Relaxed structures from a DFT study of these cases:
- the reaction C2H3O2* + H2O → AcOH + OH* at a full inhibitor layer of acetic acid (bound by AcOH + NH2* → C2H3O2* + NH3; 4.3 per nm²) on amorphous Si3N4 with 4.3 NH2 and 4.3 NH per nm²
- H2O adsorbed on a full inhibitor layer of acetic acid (bound by AcOH + NH2* → C2H3O2* + NH3; 4.3 per nm²) on amorphous Si3N4 with 4.3 NH2 and 4.3 NH per nm²

They can include metastable forms and reference structures, such as a clean host or a free molecule. Learned potentials proposed many of the starting structures, and made any amorphous part.

A slab (C10H35N41O11Si31), relaxed in r2SCAN+rVV10 with the first 39 atoms held:
128
Lattice="10.7284 0 0 0.5929 10.8538 0 0 0 27.5" pbc="T T F"
H 2.188 4.547 6
H 5.754 2.33 6.18
H 10.494 4.261 6.169
H 3.997 7.335 6.398
H 6.981 8.052 6.417
H 3.483 2.948 6.589
H 6.258 10.457 6.727
H 5.228 4.859 6.786
Si 1.007 4.577 6.898
H 1.956 8.568 7.009
H 10.335 1.802 7.178
N 3.734 6.919 7.282
Si 5.192 1.868 7.478
N 3.711 2.662 7.536
N 8.811 6.255 7.483
H 2.967 10.382 7.474
N 5.474 0.144 7.553
H 8.732 0.884 7.605
H 11.187 8.916 7.608
N 0.959 6.191 7.706
Si 7.428 7.49 7.714
N 8.138 0.096 7.828
Si 4.791 5.75 7.882
Si 2.231 7.385 7.867
N 10.335 8.554 8.019
N 1.193 3.546 8.275
Si 10.277 6.88 8.401
N 3.258 10.443 8.433
Si 10.619 2.415 8.501
N 6.178 6.616 8.522
Si 6.697 0.455 8.707
N 6.376 2.136 8.839
Si 2.889 3.427 8.774
Si 9.291 9.658 8.783
Si 8.696 4.95 8.914
N 7.897 8.588 8.904
N 9.094 3.269 8.985
N 3.942 4.813 9.137
N 2.371 7.853 9.543
Si 2.268 0.797 9.619
N 0.546 1.149 9.572
Si 3.483 9.262 9.637
Si 7.49 3.035 9.838
N 9.798 5.96 9.786
N 7.269 4.742 9.88
N 3.089 2.265 9.994
N 4.977 8.636 10.024
Si 6.635 8.919 10.036
Si 6.416 6.197 10.214
N 7.108 10.53 10.337
N 9.648 10.53 10.304
Si 3.933 5.084 10.829
N 3.42 10.562 10.814
Si 10.519 0.272 10.896
Si 1.971 7.061 11.101
N 7.033 7.586 11.089
N 5.003 6.289 11.234
N 2.299 5.331 11.266
Si 10.03 5.745 11.445
N 7.773 2.487 11.474
Si 8.43 10.318 11.501
Si 3.678 2.451 11.612
N 4.666 3.795 11.634
Si 4.702 7.938 11.642
N 0.961 9.694 11.619
N 0.387 7.044 11.743
N 10.514 4.104 11.817
N 3.028 7.993 12.145
N 4.754 1.259 12.185
N 10.468 1.367 12.281
Si 9.415 2.762 12.273
Si 1.444 4.229 12.321
N 8.978 8.839 12.318
Si 4.382 10.708 12.267
Si 10.645 8.561 12.405
Si 6.459 1.712 12.529
N 8.691 5.989 12.485
Si 7.945 7.499 12.497
N 2.22 2.696 12.553
H 4.921 4.105 12.569
N 5.259 9.276 12.611
Si 2.138 9.363 12.843
N 7.379 0.341 12.873
Si 1.279 1.393 13.193
N 2.932 10.839 13.317
H 8.766 5.492 13.364
H 5.679 9.18 13.525
O 6.275 2.744 13.84
O 9.052 3.216 13.829
H 8.083 10.744 13.78
O 1.336 4.942 13.857
O 7.038 7.624 13.905
N 0.852 8.786 13.876
O 3.547 5.227 14.133
C 2.415 5.338 14.549
H 0.965 8.033 14.542
O 0.759 1.705 14.73
C 5.742 2.24 14.989
H 9.903 9.646 14.981
O 5.463 1.071 15.111
C 9.026 2.842 15.117
C 7.568 7.44 15.138
O 8.656 6.938 15.303
O 9.063 9.907 15.389
H 8.559 0.008 15.534
O 8.558 1.797 15.498
H 4.882 4.06 15.635
H 10.595 4.133 15.691
C 1.532 1.787 15.852
H 9.009 4.814 15.928
C 2.073 5.918 15.888
H 1.042 6.265 15.937
O 2.315 2.683 16.02
C 5.558 3.296 16.025
C 9.585 3.89 16.019
H 5.638 7.568 16.028
H 2.77 6.72 16.129
H 6.517 3.776 16.231
C 6.654 7.92 16.213
H 6.653 9.012 16.181
H 2.063 10.589 16.32
H 2.201 5.123 16.626
C 1.232 0.683 16.809
H 5.148 2.858 16.93
H 0.16 0.664 17.018
H 9.582 3.542 17.048
H 7.013 7.592 17.184
H 1.808 0.797 17.722

A slab (C10H35N41O11Si31), relaxed in r2SCAN+rVV10 with the first 39 atoms held:
128
Lattice="10.7284 0 0 0.5929 10.8538 0 0 0 27.5" pbc="T T F"
H 2.188 4.547 6
H 5.754 2.33 6.18
H 10.494 4.261 6.169
H 3.997 7.335 6.398
H 6.981 8.052 6.417
H 3.483 2.948 6.589
H 6.258 10.457 6.727
H 5.228 4.859 6.786
Si 1.007 4.577 6.898
H 1.956 8.568 7.009
H 10.335 1.802 7.178
N 3.734 6.919 7.282
Si 5.192 1.868 7.478
N 3.711 2.662 7.536
N 8.811 6.255 7.483
H 2.967 10.382 7.474
N 5.474 0.144 7.553
H 8.732 0.884 7.605
H 11.187 8.916 7.608
N 0.959 6.191 7.706
Si 7.428 7.49 7.714
N 8.138 0.096 7.828
Si 4.791 5.75 7.882
Si 2.231 7.385 7.867
N 10.335 8.554 8.019
N 1.193 3.546 8.275
Si 10.277 6.88 8.401
N 3.258 10.443 8.433
Si 10.619 2.415 8.501
N 6.178 6.616 8.522
Si 6.697 0.455 8.707
N 6.376 2.136 8.839
Si 2.889 3.427 8.774
Si 9.291 9.658 8.783
Si 8.696 4.95 8.914
N 7.897 8.588 8.904
N 9.094 3.269 8.985
N 3.942 4.813 9.137
N 2.371 7.853 9.543
Si 2.268 0.796 9.619
N 0.545 1.149 9.572
Si 3.483 9.262 9.637
Si 7.49 3.036 9.838
N 9.798 5.961 9.786
N 7.269 4.742 9.88
N 3.089 2.265 9.993
N 4.977 8.636 10.025
Si 6.635 8.919 10.036
Si 6.415 6.197 10.214
N 7.108 10.53 10.337
N 9.648 10.529 10.304
Si 3.933 5.085 10.829
N 3.42 10.562 10.814
Si 10.519 0.273 10.896
Si 1.971 7.061 11.101
N 7.032 7.586 11.09
N 5.003 6.289 11.234
N 2.299 5.331 11.268
Si 10.03 5.745 11.443
N 7.774 2.487 11.474
Si 8.43 10.318 11.501
Si 3.677 2.45 11.611
N 4.665 3.795 11.633
Si 4.702 7.939 11.642
N 0.961 9.695 11.619
N 0.387 7.045 11.743
N 10.515 4.104 11.814
N 3.028 7.994 12.145
N 4.755 1.259 12.185
N 10.468 1.368 12.28
Si 9.417 2.763 12.271
Si 1.444 4.229 12.321
N 8.977 8.839 12.318
Si 4.383 10.708 12.268
Si 10.645 8.561 12.406
Si 6.459 1.713 12.528
N 8.691 5.987 12.482
Si 7.946 7.497 12.497
N 2.221 2.696 12.552
H 4.919 4.104 12.569
N 5.259 9.276 12.612
Si 2.138 9.363 12.844
N 7.379 0.342 12.873
Si 1.28 1.393 13.193
N 2.932 10.839 13.318
H 8.774 5.496 13.365
H 5.681 9.179 13.525
O 6.277 2.748 13.836
O 9.063 3.227 13.829
H 8.075 10.742 13.778
O 1.334 4.936 13.859
O 7.041 7.62 13.906
N 0.851 8.786 13.877
O 3.545 5.23 14.133
H 0.964 8.033 14.543
C 2.412 5.333 14.552
O 0.754 1.702 14.728
C 5.741 2.249 14.986
H 9.902 9.638 14.986
O 5.458 1.082 15.11
C 9.017 2.836 15.111
C 7.578 7.435 15.137
O 8.668 6.937 15.295
O 9.063 9.895 15.399
O 8.544 1.786 15.473
H 9.145 10.851 15.534
H 4.892 4.076 15.624
H 10.587 4.1 15.74
C 1.513 1.781 15.86
H 9.006 4.806 15.934
C 2.07 5.901 15.896
H 1.037 6.244 15.948
O 2.328 2.65 16.022
C 5.56 3.309 16.019
C 9.563 3.872 16.035
H 2.764 6.703 16.141
H 5.67 7.475 16.072
H 6.583 8.99 16.143
H 6.522 3.781 16.227
C 6.663 7.903 16.217
H 1.966 10.598 16.373
H 2.203 5.1 16.627
C 1.153 0.71 16.833
H 5.143 2.875 16.923
H 0.076 0.728 17.013
H 9.524 3.517 17.062
H 7.065 7.637 17.19
H 1.707 0.827 17.76

A slab (C10H33N41O10Si31), relaxed in r2SCAN+rVV10 with the first 39 atoms held:
125
Lattice="10.7284 0 0 0.5929 10.8538 0 0 0 27.5" pbc="T T F"
H 2.188 4.547 6
H 5.754 2.33 6.18
H 10.494 4.261 6.169
H 3.997 7.335 6.398
H 6.981 8.052 6.417
H 3.483 2.948 6.589
H 6.258 10.457 6.727
H 5.228 4.859 6.786
Si 1.007 4.577 6.898
H 1.956 8.568 7.009
H 10.335 1.802 7.178
N 3.734 6.919 7.282
Si 5.192 1.868 7.478
N 3.711 2.662 7.536
N 8.811 6.255 7.483
H 2.967 10.382 7.474
N 5.474 0.144 7.553
H 8.732 0.884 7.605
H 11.187 8.916 7.608
N 0.959 6.191 7.706
Si 7.428 7.49 7.714
N 8.138 0.096 7.828
Si 4.791 5.75 7.882
Si 2.231 7.385 7.867
N 10.335 8.554 8.019
N 1.193 3.546 8.275
Si 10.277 6.88 8.401
N 3.258 10.443 8.433
Si 10.619 2.415 8.501
N 6.178 6.616 8.522
Si 6.697 0.455 8.707
N 6.376 2.136 8.839
Si 2.889 3.427 8.774
Si 9.291 9.658 8.783
Si 8.696 4.95 8.914
N 7.897 8.588 8.904
N 9.094 3.269 8.985
N 3.942 4.813 9.137
N 2.371 7.853 9.543
Si 2.26 0.793 9.617
N 0.536 1.144 9.576
Si 3.485 9.259 9.634
Si 7.494 3.037 9.838
N 9.796 5.962 9.789
N 7.269 4.743 9.879
N 3.079 2.264 9.99
N 4.978 8.628 10.015
Si 6.633 8.918 10.033
Si 6.419 6.199 10.212
N 7.103 10.528 10.344
N 9.641 10.51 10.318
Si 3.932 5.092 10.828
N 3.419 10.558 10.807
Si 10.514 0.262 10.905
Si 1.967 7.068 11.103
N 7.048 7.586 11.082
N 5.011 6.29 11.238
N 2.299 5.336 11.273
Si 10.031 5.747 11.45
N 7.776 2.503 11.477
Si 8.419 10.296 11.516
Si 3.667 2.457 11.603
N 4.659 3.8 11.635
Si 4.705 7.94 11.64
N 0.961 9.686 11.622
N 11.112 7.049 11.748
N 10.511 4.104 11.819
N 3.035 7.996 12.14
N 4.749 1.265 12.159
N 10.467 1.359 12.292
Si 9.42 2.764 12.279
Si 1.44 4.232 12.325
Si 4.383 10.712 12.254
Si 10.649 8.561 12.436
N 8.973 8.833 12.367
Si 6.443 1.719 12.499
N 8.705 5.989 12.509
Si 7.94 7.486 12.502
N 2.219 2.701 12.551
H 4.905 4.108 12.572
N 5.252 9.283 12.602
Si 2.145 9.363 12.845
N 7.293 0.303 12.866
Si 1.284 1.391 13.199
N 2.94 10.843 13.303
H 8.752 5.473 13.381
H 5.799 9.242 13.447
H 7.751 0.217 13.767
O 6.283 2.728 13.832
O 9.083 3.178 13.855
O 1.308 4.953 13.855
O 6.947 7.559 13.853
N 0.875 8.793 13.878
O 3.51 5.219 14.189
C 2.362 5.354 14.568
H 0.968 8.102 14.607
O 0.857 1.763 14.746
C 5.684 2.271 14.969
O 5.29 1.137 15.088
C 8.998 2.559 15.057
C 7.07 6.962 15.056
O 8.62 1.423 15.197
O 8.057 6.35 15.387
H 5.021 6.606 15.394
H 4.779 4.03 15.679
C 1.673 1.829 15.841
C 1.997 5.991 15.874
H 0.929 6.192 15.945
C 5.84 7.142 15.883
H 5.568 8.199 15.924
H 3.227 10.828 15.926
C 5.565 3.342 16.001
H 10.436 3.784 16.002
H 2.577 6.905 16.008
H 6.491 3.913 16.071
H 8.797 4.377 16.148
O 2.124 2.882 16.207
C 9.404 3.471 16.167
C 1.889 0.516 16.515
H 1.564 10.782 16.509
H 2.276 5.294 16.666
H 5.998 6.75 16.884
H 5.295 2.904 16.957
H 9.311 2.96 17.122
H 2.266 0.671 17.522

A slab (C8H31N41O9Si31), relaxed in r2SCAN+rVV10 with the first 39 atoms held:
120
Lattice="10.7284 0 0 0.5929 10.8538 0 0 0 27.5" pbc="T T F"
H 2.188 4.547 6
H 5.754 2.33 6.18
H 10.494 4.261 6.169
H 3.997 7.335 6.398
H 6.981 8.052 6.417
H 3.483 2.948 6.589
H 6.258 10.457 6.727
H 5.228 4.859 6.786
Si 1.007 4.577 6.898
H 1.956 8.568 7.009
H 10.335 1.802 7.178
N 3.734 6.919 7.282
Si 5.192 1.868 7.478
N 3.711 2.662 7.536
N 8.811 6.255 7.483
H 2.967 10.382 7.474
N 5.474 0.144 7.553
H 8.732 0.884 7.605
H 11.187 8.916 7.608
N 0.959 6.191 7.706
Si 7.428 7.49 7.714
N 8.138 0.096 7.828
Si 4.791 5.75 7.882
Si 2.231 7.385 7.867
N 10.335 8.554 8.019
N 1.193 3.546 8.275
Si 10.277 6.88 8.401
N 3.258 10.443 8.433
Si 10.619 2.415 8.501
N 6.178 6.616 8.522
Si 6.697 0.455 8.707
N 6.376 2.136 8.839
Si 2.889 3.427 8.774
Si 9.291 9.658 8.783
Si 8.696 4.95 8.914
N 7.897 8.588 8.904
N 9.094 3.269 8.985
N 3.942 4.813 9.137
N 2.371 7.853 9.543
Si 2.26 0.795 9.619
N 0.537 1.141 9.572
Si 3.486 9.261 9.635
Si 7.493 3.037 9.832
N 9.797 5.962 9.788
N 7.268 4.743 9.877
N 3.077 2.268 9.997
N 4.979 8.63 10.02
Si 6.635 8.917 10.036
Si 6.419 6.199 10.212
N 7.106 10.53 10.345
N 9.645 10.503 10.316
Si 3.932 5.092 10.829
N 3.422 10.56 10.807
Si 10.519 0.258 10.905
Si 1.965 7.07 11.105
N 7.055 7.582 11.076
N 5.011 6.291 11.237
N 2.3 5.337 11.277
Si 10.031 5.747 11.447
N 7.774 2.496 11.466
Si 8.425 10.295 11.515
Si 3.664 2.457 11.614
N 4.658 3.799 11.637
Si 4.698 7.941 11.641
N 0.961 9.678 11.622
N 10.512 4.102 11.808
N 11.111 7.046 11.754
N 3.032 7.994 12.146
N 4.748 1.266 12.176
N 10.471 1.357 12.283
Si 9.426 2.754 12.257
Si 1.438 4.229 12.319
Si 4.378 10.71 12.261
Si 10.647 8.56 12.441
N 8.969 8.833 12.376
Si 6.448 1.717 12.495
N 8.702 5.986 12.502
Si 7.938 7.484 12.5
N 2.221 2.707 12.569
H 4.914 4.109 12.571
N 5.264 9.283 12.595
Si 2.143 9.366 12.85
N 7.319 0.317 12.862
Si 1.29 1.402 13.238
N 2.939 10.837 13.308
H 8.752 5.451 13.361
H 5.71 9.21 13.497
H 7.696 0.147 13.785
O 6.297 2.736 13.826
O 9.055 3.221 13.823
O 6.926 7.524 13.844
O 1.294 4.938 13.859
N 0.869 8.803 13.883
O 3.49 5.223 14.236
C 2.334 5.308 14.603
H 0.952 8.134 14.633
O 0.887 1.833 14.76
C 5.761 2.253 14.981
C 9.004 2.639 15.031
O 5.459 1.096 15.128
C 7.21 7.096 15.089
H 0.279 1.225 15.197
O 8.77 1.464 15.203
O 8.31 6.715 15.416
H 5.203 6.562 15.518
H 4.841 4.035 15.643
C 5.595 3.331 16.003
H 8.842 4.577 15.957
C 1.931 5.805 15.96
H 0.899 6.154 15.974
C 6.005 7.151 15.973
H 5.652 8.183 16.04
C 9.306 3.607 16.129
H 10.387 3.764 16.114
H 6.525 3.89 16.116
H 2.616 6.584 16.291
H 2.013 4.968 16.659
H 5.291 2.898 16.951
H 6.246 6.777 16.964
H 9.015 3.188 17.089
